Relaxed structures: amorphous Zr79Ti13Si8

A learned potential made each cell by melting and quenching, and DFT then relaxed it at 0 K.

A cell of the glass, with its volume free (8 Si, 13 Ti and 79 Zr atoms), relaxed in r2SCAN:
100
Lattice="12.9593 0 0 0 12.9593 0 0 0 12.9593" pbc="T T T"
Ti 6.989 12.001 0.12
Zr 6.994 2.549 0.364
Zr 8.26 5.585 0.47
Zr 3.217 6.195 0.536
Zr 0.44 6.76 0.733
Ti 11.16 5.179 0.996
Zr 10.074 7.942 1.044
Si 5.173 8.004 1.163
Zr 1.619 3.758 1.443
Si 11.017 12.148 1.409
Zr 12.238 9.668 1.501
Zr 4.391 2.489 1.634
Ti 9.53 3.306 1.615
Zr 5.641 5.302 1.609
Zr 2.544 9.211 1.602
Zr 11.97 1.769 1.814
Zr 8.774 10.692 2.049
Zr 3.636 12.215 1.975
Zr 5.664 10.395 2.235
Zr 0.797 12.13 2.253
Zr 6.415 0.483 2.608
Zr 9.25 0.75 2.816
Zr 7.475 7.787 2.761
Si 11.807 7.176 3.091
Zr 7.264 3.55 3.379
Zr 1.549 7.003 3.51
Zr 2.543 1.512 3.618
Zr 12.642 4.436 3.622
Zr 3.283 4.525 3.834
Zr 9.536 5.758 3.774
Zr 4.396 7.533 3.752
Zr 11.347 12.007 4.199
Zr 9.973 8.874 4.322
Zr 0.168 9.554 4.449
Zr 10.19 2.955 4.549
Ti 12.775 1.663 4.637
Zr 3.312 10.321 4.662
Zr 8.307 11.64 4.869
Zr 6.339 9.522 4.992
Si 7.599 1.385 5.065
Zr 6.467 6.001 5.114
Zr 5.095 12.683 5.099
Ti 1.312 12.398 5.156
Zr 5.116 2.781 5.425
Si 1.14 5.342 5.742
Zr 11.9 6.954 5.887
Zr 2.032 2.829 6.331
Zr 2.005 8.005 6.317
Zr 7.967 3.804 6.493
Zr 9.905 0.67 6.618
Zr 3.785 5.413 6.678
Zr 11.228 10.404 6.724
Zr 8.341 7.893 6.822
Ti 5.146 7.954 6.818
Zr 11.935 3.686 6.949
Ti 4.82 10.721 7.299
Zr 12.905 0.612 7.359
Ti 1.569 10.875 7.429
Zr 3.324 0.407 7.49
Zr 6.829 0.64 7.631
Zr 8.031 10.797 7.613
Zr 6.49 5.942 8.325
Zr 5.029 3.126 8.447
Zr 0.77 5.886 8.384
Zr 10.267 5.902 8.35
Zr 12.85 8.59 8.63
Zr 9.241 2.842 8.759
Zr 3.311 8.565 8.834
Zr 1.611 3.031 9.416
Zr 6.307 8.823 9.445
Zr 9.841 9.008 9.373
Zr 11.935 11.379 9.383
Zr 9.318 12.899 9.548
Si 11.98 4.238 9.74
Zr 3.615 5.644 9.651
Ti 11.679 1.62 9.774
Zr 4.098 11.494 9.819
Si 1.521 10.369 9.918
Ti 1.422 0.032 9.958
Si 3.691 1.309 10.143
Zr 7.235 11.159 10.492
Zr 6.925 4.107 10.571
Zr 6.448 1.177 10.655
Zr 8.522 6.709 10.702
Ti 1.301 5.245 11.332
Zr 11.51 6.644 11.284
Zr 1.968 8.098 11.446
Zr 9.837 3.701 11.581
Ti 12.536 9.612 11.558
Zr 4.062 3.506 11.727
Zr 5.602 6.707 11.68
Zr 9.991 10.64 12.134
Zr 12.329 12.818 12.14
Zr 12.622 3.144 12.21
Zr 4.636 9.82 12.186
Ti 4.534 0.157 12.375
Zr 2.006 11.272 12.422
Zr 9.422 0.733 12.602
Zr 7.469 8.955 12.739
Zr 2 1.301 12.773

A cell of the glass, with its volume free (8 Si, 13 Ti and 79 Zr atoms), relaxed in r2SCAN:
100
Lattice="12.9559 0 0 0 12.9559 0 0 0 12.9559" pbc="T T T"
Ti 8.827 1.795 0.069
Zr 2.094 5.998 0.289
Ti 11.128 0.576 0.477
Zr 9.269 11.119 0.455
Zr 12.315 5.77 0.704
Zr 1.07 0.75 0.803
Zr 10.444 8.446 0.781
Ti 11.293 3.137 0.942
Zr 0.362 8.742 1.233
Zr 6.862 12.799 1.175
Zr 3.325 2.548 1.268
Zr 6.411 2.959 1.388
Ti 6.796 6.643 1.419
Zr 2.411 10.951 1.408
Zr 9.474 5.389 1.458
Zr 5.74 9.819 1.73
Si 0.763 3.622 1.816
Zr 4.371 5.218 2.239
Zr 3.26 8.12 2.204
Zr 12.216 11.545 2.199
Zr 8.099 8.949 2.693
Zr 4.312 12.793 2.66
Zr 9.323 2.702 2.923
Si 11.749 7.153 2.986
Zr 9.492 12.514 3.031
Ti 12.212 1.496 3.08
Zr 1.381 6.027 3.372
Zr 11.719 4.404 3.589
Zr 6.964 4.857 3.796
Zr 10.497 9.469 3.934
Zr 4.814 2.557 4.006
Zr 0.705 9.324 4.015
Zr 1.529 12.713 4.136
Zr 1.758 2.858 4.249
Zr 7.382 1.147 4.348
Zr 9.267 6.627 4.266
Zr 5.671 7.778 4.323
Ti 3.776 10.322 4.336
Zr 6.538 11.212 4.267
Ti 2.686 7.88 5.239
Zr 4.077 5.211 5.346
Zr 12.014 11.557 5.373
Zr 10.617 1.412 5.562
Zr 12.185 7.169 5.688
Zr 4.088 0.02 5.8
Zr 8.866 3.853 5.887
Zr 9.111 11.588 5.858
Zr 7.794 8.787 6.334
Zr 1.536 5.186 6.521
Zr 6.095 2.613 6.621
Zr 11.716 4.208 6.623
Zr 1.714 10.378 6.604
Si 6.647 12.666 6.639
Zr 0.345 1.344 6.846
Zr 6.885 5.877 6.925
Si 9.659 6.513 6.908
Zr 3.088 2.555 7.015
Zr 4.883 10.511 7.156
Zr 10.812 9.315 7.346
Zr 4.36 7.478 7.445
Zr 1.082 7.649 8.075
Zr 8.28 1.148 8.155
Zr 11.035 12.325 8.211
Ti 3.841 4.756 8.389
Ti 8.098 11.05 8.385
Zr 2.36 12.515 8.49
Ti 10.945 2.199 8.58
Ti 5.405 0.529 8.741
Zr 9.172 4.625 8.859
Zr 11.529 6.569 8.896
Zr 0.739 3.733 9.054
Zr 8.53 7.55 9.155
Ti 0.035 10.591 9.238
Zr 6.293 3.568 9.291
Zr 2.818 9.312 9.502
Zr 6.074 9.267 9.457
Zr 3.268 2.094 10.049
Si 4.368 11.515 9.982
Zr 5.978 6.45 10.2
Zr 0.019 0.896 10.4
Zr 2.707 6.322 10.403
Si 8.699 2.551 10.48
Zr 9.958 9.748 10.525
Zr 9.834 0.084 10.775
Si 0.042 5.618 11.04
Zr 6.979 11.736 11.045
Zr 11.093 3.562 11.186
Zr 12.928 8.34 11.177
Zr 6.336 1.73 11.541
Zr 1.831 11.259 11.455
Zr 10.099 6.552 11.566
Zr 4.544 4.339 11.937
Zr 1.226 3.355 12.024
Zr 7.669 4.622 12.009
Zr 12 11.251 12.04
Zr 7.591 8.625 12.212
Zr 4.668 10.048 12.151
Zr 4.025 0.12 12.358
Si 2.434 8.578 12.35
Ti 4.694 7.187 12.716

A cell of the glass, with its volume free (8 Si, 13 Ti and 79 Zr atoms), relaxed in r2SCAN:
100
Lattice="12.9483 0 0 0 12.9483 0 0 0 12.9483" pbc="T T T"
Zr 11.313 0.272 0.151
Ti 3.272 11.912 0.248
Zr 9.481 3.261 0.299
Zr 9.823 6.378 0.316
Si 1.141 0.355 0.467
Zr 5.33 9.036 0.559
Zr 3.546 2.075 0.659
Zr 8.332 8.877 0.837
Zr 2.516 8.188 0.913
Zr 0.298 2.731 1.137
Zr 12.379 7.899 1.1
Zr 6.367 3.639 1.151
Zr 4.675 5.883 1.164
Zr 0.677 10.754 1.216
Zr 10.561 10.641 1.873
Zr 5.562 12.025 1.868
Zr 8.136 0.899 2.088
Zr 1.434 5.641 2.096
Zr 7.559 6.526 2.375
Zr 11.353 5.134 2.64
Si 7.987 11.067 2.604
Zr 2.574 0.502 2.799
Zr 10.839 2.027 2.845
Si 10.206 7.751 2.792
Ti 12.724 0.067 2.874
Ti 8.646 3.882 3.037
Zr 3.242 10.34 3.129
Ti 5.479 1.634 3.204
Zr 3.529 3.68 3.276
Zr 6.118 9.082 3.521
Ti 1.3 8.165 3.61
Zr 3.904 7.096 3.707
Zr 0.648 2.894 3.992
Zr 12.113 10.061 4.102
Zr 6.213 4.704 4.249
Zr 9.954 12.238 4.431
Zr 8.919 9.348 4.533
Si 4.239 12.597 4.732
Zr 6.864 12.074 4.849
Zr 12.065 7.003 4.912
Zr 9.169 6.246 5.017
Zr 8.645 1.878 5.111
Zr 1.749 5.374 5.154
Zr 1.497 11.905 5.234
Zr 11.146 3.953 5.426
Zr 12.037 1.108 5.781
Zr 2.726 1.818 5.812
Zr 5.775 1.976 6.074
Zr 6.45 7.201 6.07
Zr 4.453 9.974 6.09
Ti 0.676 9.241 6.366
Zr 4.379 4.592 6.526
Zr 3.167 7.441 6.74
Ti 11.944 11.477 6.873
Zr 7.978 4.281 6.979
Zr 10.76 8.786 7.041
Zr 7.317 9.989 7.292
Zr 0.604 3.553 7.406
Zr 8.662 12.864 7.356
Zr 4.822 12.648 7.47
Zr 10.784 5.451 7.797
Zr 0.387 6.752 7.858
Zr 10.489 2.328 8.126
Zr 2.24 11.214 8.13
Zr 0.827 0.818 8.428
Zr 8.489 7.258 8.55
Ti 5.544 7.934 8.54
Zr 3.562 2.49 8.615
Zr 6.723 2.086 8.99
Zr 6.229 5.147 9.121
Zr 2.868 5.411 9.21
Zr 12.517 9.907 9.22
Ti 4.787 10.335 9.195
Zr 2.278 8.592 9.349
Zr 9.363 10.11 9.508
Zr 11.129 12.575 9.603
Zr 7.027 12.147 9.806
Ti 0.076 4.772 9.93
Zr 3.84 0.115 10.438
Zr 9.535 4.774 10.394
Zr 11.527 7.389 10.427
Zr 9.003 1.35 10.822
Zr 11.697 2.364 10.766
Ti 6.778 9.191 10.841
Zr 0.912 11.956 11.061
Zr 1.629 2.163 11.175
Zr 4.334 7.257 11.198
Si 9.027 7.91 11.187
Si 7.344 3.516 11.339
Zr 4.696 3.724 11.315
Ti 1.287 6.855 11.405
Ti 3.183 9.985 11.551
Si 0.558 9.261 11.831
Si 5.498 11.325 11.896
Zr 7.019 6.198 12.04
Zr 10.919 10.121 12.056
Zr 6.277 1.053 12.329
Zr 2.329 4.679 12.33
Zr 12.134 4.938 12.5
Zr 8.197 11.612 12.715

A cell of the glass, with its volume free (8 Si, 13 Ti and 79 Zr atoms), relaxed in r2SCAN:
100
Lattice="12.9494 0 0 0 12.9494 0 0 0 12.9494" pbc="T T T"
Zr 2.988 5.342 0.025
Zr 8.126 5.925 0.146
Ti 2.196 9.536 0.239
Zr 10.384 7.892 0.866
Zr 0.557 7.498 1.191
Zr 10.2 3.737 1.339
Si 5.454 5.881 1.288
Zr 5.372 2.941 1.362
Zr 12.486 10.606 1.404
Zr 7.144 8.286 1.514
Zr 0.57 0.644 1.615
Zr 1.068 3.894 1.842
Zr 4.906 12.851 1.858
Zr 10.536 0.013 2.015
Zr 3.54 7.866 2.033
Zr 7.968 1.333 2.106
Zr 8.248 11.022 2.317
Zr 2.301 11.185 2.783
Zr 7.262 4.425 2.89
Ti 2.94 1.669 3.057
Ti 8.934 6.687 3.134
Zr 3.901 4.502 3.233
Zr 11.886 5.707 3.238
Zr 5.308 10.164 3.24
Ti 10.536 9.445 3.319
Zr 11.891 2.343 3.58
Zr 1.815 6.352 3.805
Zr 5.553 7.032 3.925
Zr 0.168 8.847 3.934
Ti 12.416 11.856 4.007
Zr 5.805 1.82 4.134
Zr 9.622 4.3 4.638
Si 9.785 11.55 4.667
Ti 1.187 4.035 4.838
Zr 8.106 9.228 4.773
Zr 9.324 1.264 4.894
Zr 3.772 12.443 5.019
Zr 2.958 8.862 5.102
Zr 6.871 12.048 5.13
Si 5.713 4.459 5.209
Zr 1.112 1.168 5.276
Zr 10.302 7.232 5.493
Zr 7.471 6.338 6.029
Zr 3.814 2.621 6.066
Zr 1.086 10.899 6.238
Ti 7.653 3.102 6.27
Zr 0.289 6.67 6.34
Zr 5.585 9.14 6.273
Zr 11.693 3.544 6.426
Zr 3.663 5.85 6.427
Zr 11.211 9.877 6.366
Zr 11.697 0.335 6.73
Zr 8.939 11.992 7.344
Zr 6.046 0.853 7.532
Zr 3.71 10.944 7.684
Zr 1.571 3.588 7.76
Zr 2.531 0.561 7.914
Zr 9.382 5.209 8
Si 5.687 7.097 8.016
Si 6.434 11.132 7.975
Zr 6.189 4.23 8.132
Si 10.863 7.649 8.113
Ti 3.203 8.219 8.091
Zr 8.247 8.737 8.089
Zr 9.52 2.069 8.177
Si 1.71 6.181 8.583
Zr 0.396 8.716 8.595
Zr 0.174 11.812 8.958
Zr 12.298 2.306 9.348
Zr 12.181 5.443 9.287
Zr 10.558 10.173 9.459
Zr 4.172 2.609 9.597
Zr 5.385 9.312 9.7
Ti 10.605 0.032 9.77
Zr 4.048 5.812 9.777
Zr 7.363 2.073 10.126
Zr 7.25 6.449 10.178
Zr 7.886 11.854 10.168
Zr 4.744 12.491 10.313
Zr 2.529 10.407 10.493
Zr 1.775 0.947 10.6
Ti 1.555 4.199 10.655
Zr 10.105 7.244 10.699
Zr 9.66 4.111 11
Zr 1.767 7.301 11.116
Zr 7.731 9.137 11.621
Zr 12.593 9.206 11.6
Zr 5.738 4.354 11.674
Zr 12.506 12.343 11.938
Zr 9.691 1.197 12.2
Zr 4.922 7.586 12.166
Ti 5.861 1.281 12.313
Zr 12.504 2.6 12.431
Zr 12.204 5.603 12.41
Zr 9.955 10.826 12.566
Zr 5.015 10.538 12.796
Ti 2.543 12.172 12.79
Zr 2.906 2.212 12.86
Si 7.858 3.094 12.913
Ti 7.48 12.226 12.933

A cell of the glass, with its volume free (8 Si, 13 Ti and 79 Zr atoms), relaxed in r2SCAN:
100
Lattice="12.9592 0 0 0 12.9592 0 0 0 12.9592" pbc="T T T"
Zr 6.327 9.207 0.107
Zr 12.824 0.682 0.345
Zr 11.833 4.46 0.358
Zr 10.228 2.093 0.601
Zr 3.786 4.35 0.791
Zr 1.237 5.994 0.813
Zr 11.559 10.717 0.81
Zr 5.524 1.567 1.119
Ti 8.862 8.839 1.247
Zr 8.133 11.837 1.452
Zr 3.838 7.851 1.579
Zr 9.219 4.805 1.705
Zr 4.132 11.19 1.656
Zr 6.346 6.139 1.918
Zr 0.776 8.755 1.91
Zr 1.168 11.981 2.248
Zr 1.117 2.863 2.269
Ti 3.392 1.051 2.536
Zr 11.169 7.16 2.696
Ti 10.929 0.03 2.829
Zr 8.173 1.946 2.777
Zr 6.41 9.6 3.035
Si 0.011 5.143 3.202
Zr 11.139 3.044 3.302
Zr 10.167 10.18 3.331
Zr 5.256 3.364 3.534
Zr 2.832 5.357 3.564
Zr 2.99 9.314 3.931
Zr 5.907 12.776 3.911
Zr 8.497 7.391 4.117
Si 8.717 12.493 4.24
Zr 5.414 6.945 4.409
Zr 0.121 10.572 4.484
Si 2.549 2.481 4.562
Zr 8.371 4.431 4.59
Zr 0.117 0.844 4.744
Zr 2.851 12.282 4.787
Zr 0.826 7.236 4.941
Ti 11.105 5.559 5.134
Si 7.039 2.247 5.302
Zr 11.066 8.534 5.533
Zr 0.345 3.764 5.605
Zr 8.061 10.086 5.619
Ti 4.638 1.55 5.847
Zr 9.838 1.808 5.803
Zr 5.105 10.144 5.82
Zr 10.733 11.79 6.048
Ti 3.52 4.173 6.186
Ti 6.059 4.596 6.278
Ti 3.655 7.351 6.412
Ti 2.151 9.671 6.548
Zr 7.288 0.059 6.925
Ti 2.16 1.685 7.018
Si 1.709 5.63 6.987
Zr 9.062 6.103 7.11
Zr 6.567 7.629 7.08
Ti 1.317 12.11 7.203
Ti 7.867 3.169 7.612
Zr 12.206 6.555 7.66
Zr 4.157 12.221 7.847
Zr 12.314 0.975 7.886
Zr 12.461 9.906 7.882
Zr 10.974 3.844 7.989
Zr 9.65 8.839 8.148
Zr 4.812 2.725 8.314
Zr 6.704 10.602 8.412
Zr 4.291 5.667 8.699
Zr 4.495 8.654 8.849
Zr 9.636 11.564 8.909
Zr 1.639 3.766 8.958
Zr 1.832 7.447 8.967
Zr 9.421 1.374 9.223
Zr 7.185 5.35 9.605
Zr 1.979 10.575 9.648
Zr 2.144 0.812 9.86
Zr 5.793 0.289 10.086
Si 7.093 2.729 10.137
Zr 10.282 6.736 10.065
Zr 7.301 8.323 10.171
Zr 12.434 12.038 10.342
Zr 12.124 2.415 10.611
Zr 12.923 5.528 10.718
Zr 12.72 8.784 10.721
Zr 4.482 3.173 11.081
Zr 9.526 3.964 11.087
Si 2.689 5.352 11.128
Zr 4.524 10.519 11.128
Ti 7.638 11.299 11.214
Zr 9.858 9.594 11.346
Zr 5.169 6.552 11.815
Zr 2.522 8.097 11.87
Zr 10.189 12.692 11.9
Zr 1.552 3.028 12.051
Zr 7.736 1.178 12.259
Zr 8.265 6.582 12.421
Zr 3.223 0.304 12.567
Zr 1.434 10.781 12.613
Si 5.846 12.166 12.724
Zr 6.833 4.015 12.762
Zr 11.373 7.467 12.901

A cell of the glass, with its volume free (8 Si, 13 Ti and 79 Zr atoms), relaxed in r2SCAN:
100
Lattice="12.9494 0 0 0 12.9494 0 0 0 12.9494" pbc="T T T"
Zr 9.195 1.889 0.182
Ti 9.415 9.777 0.511
Ti 0.905 11.955 0.525
Zr 11.409 4.273 0.587
Zr 1.742 4.415 0.552
Zr 10.871 12.207 0.575
Zr 4.801 5.668 0.751
Zr 7.801 4.601 1.026
Zr 3.789 12.092 1.135
Zr 4.101 2.629 1.394
Si 6.786 1.93 1.521
Ti 2.023 7.388 1.778
Zr 12.384 9.286 1.776
Zr 7.698 12.13 1.834
Zr 4.614 8.605 1.886
Si 7.436 9.245 2.128
Ti 11.564 1.483 2.242
Zr 9.726 7.558 2.252
Zr 1.578 0.932 2.607
Si 12.631 11.842 2.771
Zr 2.244 10.515 2.875
Zr 12.568 6.301 2.962
Zr 9.924 4.606 3.095
Zr 0.221 3.55 3.204
Zr 3.23 5.184 3.186
Zr 6.782 6.628 3.248
Zr 8.819 1.634 3.389
Zr 10.068 10.855 3.363
Zr 5.277 0.534 3.514
Zr 6.118 3.649 3.565
Zr 5.514 10.597 3.87
Ti 1.411 8.125 4.436
Zr 3.409 2.526 4.594
Si 10.956 2.693 4.685
Ti 11.044 8.2 4.71
Ti 11.681 0.216 4.765
Si 9.019 6.495 4.806
Zr 4.237 7.639 4.814
Zr 7.989 9.002 4.886
Zr 0.063 10.455 5.148
Zr 7.84 12.324 5.129
Zr 1.63 5.353 5.575
Zr 2.257 12.885 5.589
Zr 8.512 3.948 5.701
Ti 3.034 10.219 5.868
Zr 4.664 4.728 6.045
Zr 11.373 5.084 5.987
Zr 0.423 2.408 6.07
Zr 6.342 2.035 6.332
Zr 10.444 10.837 6.302
Zr 5.164 12.401 6.599
Zr 9.895 1.279 6.773
Zr 6.92 6.523 6.821
Zr 12.687 7.572 6.962
Ti 2.44 7.856 7.144
Zr 5.306 9.232 7.08
Zr 9.515 7.408 7.274
Zr 3.366 2.512 7.595
Zr 12.558 12.869 7.598
Zr 8.017 10.085 7.728
Si 7.623 0.005 7.852
Zr 0.961 10.258 8.176
Si 9.221 4.638 8.299
Zr 1.313 4.981 8.466
Zr 4.184 6.225 8.493
Zr 3.188 12.109 8.493
Zr 11.595 3.123 8.558
Zr 6.435 4.072 8.803
Zr 11.096 9.253 8.827
Zr 10.075 11.978 9.183
Zr 5.312 1.244 9.451
Zr 1.329 1.691 9.463
Zr 11.255 6.175 9.47
Zr 8.456 1.905 9.563
Zr 6.305 11.364 9.649
Zr 6.342 8.333 9.744
Zr 3.532 9.18 9.769
Zr 0.756 7.92 9.909
Ti 8.364 6.59 9.959
Zr 3.629 3.873 10.718
Ti 8.807 9.404 10.736
Zr 0.827 11.935 10.729
Zr 11.235 1.203 10.878
Zr 0.24 4.37 10.975
Ti 5.71 5.89 10.987
Zr 9.438 4.228 11.128
Zr 2.754 6.527 11.287
Ti 3.821 11.53 11.294
Zr 11.67 10.027 11.583
Zr 8.531 12.319 11.571
Zr 6.485 3.176 11.815
Zr 2.959 1.187 11.914
Zr 10.355 7.222 12.171
Si 4.783 8.116 12.164
Zr 5.817 0.378 12.385
Zr 2.236 9.418 12.697
Zr 6.241 10.334 12.673
Zr 0.155 6.982 12.758
Zr 0.292 1.87 12.876
Zr 7.38 7.469 12.88
